Relaxed structures: Si0.1875Ge0.8125/Si0.75Ge0.25 on Si0.25Ge0.75(001)

Each layer is strained to the substrate's lattice, and an alloy is one quasirandom cell.

A superlattice of the two layers (Ge50Si46), relaxed in r2SCAN:
96
Lattice="7.9139 0 0 0 7.9139 0 0 0 33.0086" pbc="T T T"
Ge 3.971 0 0.712
Ge 0.005 3.976 0.684
Ge 3.952 3.953 0.677
Ge 7.9 7.891 0.721
Ge 1.976 0.028 2.136
Ge 1.974 3.927 2.116
Ge 5.939 3.987 2.103
Si 5.937 7.884 2.104
Si 1.968 1.985 3.518
Ge 5.945 1.951 3.473
Ge 1.97 5.928 3.516
Si 5.942 5.961 3.48
Ge 0.016 1.981 4.921
Ge 3.94 1.982 4.873
Ge 3.992 5.934 4.876
Ge 7.877 5.934 4.92
Ge 3.958 0.002 6.289
Si 7.911 0.001 6.287
Ge 3.99 3.957 6.308
Si 7.882 3.957 6.307
Ge 5.964 0.005 7.679
Ge 1.95 3.961 7.68
Si 5.963 3.953 7.679
Ge 1.949 7.91 7.678
Ge 1.969 1.974 9.109
Ge 5.945 2.008 9.075
Ge 1.969 5.94 9.108
Ge 5.945 5.908 9.075
Ge 3.972 1.978 10.51
Ge 7.898 1.978 10.526
Ge 3.964 5.934 10.509
Ge 7.907 5.935 10.525
Ge 3.958 3.957 11.935
Ge 7.912 3.957 11.941
Ge 3.992 7.913 11.945
Ge 7.878 7.913 11.952
Ge 1.978 0.025 13.339
Ge 1.977 3.931 13.36
Ge 5.936 3.985 13.364
Si 5.936 7.889 13.36
Si 1.979 1.969 14.735
Ge 5.936 1.951 14.733
Ge 1.976 5.944 14.742
Si 5.936 5.964 14.733
Ge 0.033 1.969 16.14
Ge 3.925 1.971 16.133
Ge 3.983 5.946 16.132
Ge 7.886 5.948 16.148
Si 0.003 0.006 17.539
Si 3.953 0 17.517
Si 0.023 3.955 17.498
Si 3.933 3.96 17.485
Si 5.922 0.026 18.838
Ge 5.928 3.931 18.826
Si 1.985 3.967 18.839
Si 1.99 7.906 18.851
Si 2.008 1.979 20.158
Si 5.904 1.958 20.191
Si 1.984 5.936 20.192
Ge 5.929 5.958 20.215
Ge 0.004 1.969 21.505
Si 3.951 1.997 21.528
Si 0.031 5.942 21.537
Si 3.925 5.918 21.559
Ge 3.952 0.008 22.911
Si 3.931 3.95 22.884
Ge 0.027 3.974 22.903
Ge 0.005 7.894 22.934
Si 1.984 0.025 24.284
Si 2.008 3.932 24.261
Ge 5.906 3.96 24.279
Si 5.931 7.911 24.302
Si 1.983 1.978 25.61
Si 5.932 1.958 25.638
Ge 1.988 5.936 25.617
Si 5.929 5.956 25.647
Si 0.012 1.977 26.949
Si 3.947 1.972 26.954
Si 3.975 5.942 26.984
Si 7.899 5.938 26.977
Si 0.005 0.009 28.3
Si 3.953 0.005 28.299
Si 0.026 3.95 28.28
Si 3.932 3.953 28.275
Si 5.93 0.024 29.616
Ge 5.932 3.93 29.616
Si 1.983 3.958 29.638
Si 1.984 7.912 29.637
Si 2.007 1.973 30.964
Si 5.908 1.952 30.975
Si 1.98 5.941 30.979
Ge 5.934 5.962 31
Si 3.96 1.969 32.317
Ge 7.911 1.966 32.305
Si 0.032 5.944 32.329
Si 3.925 5.942 32.337
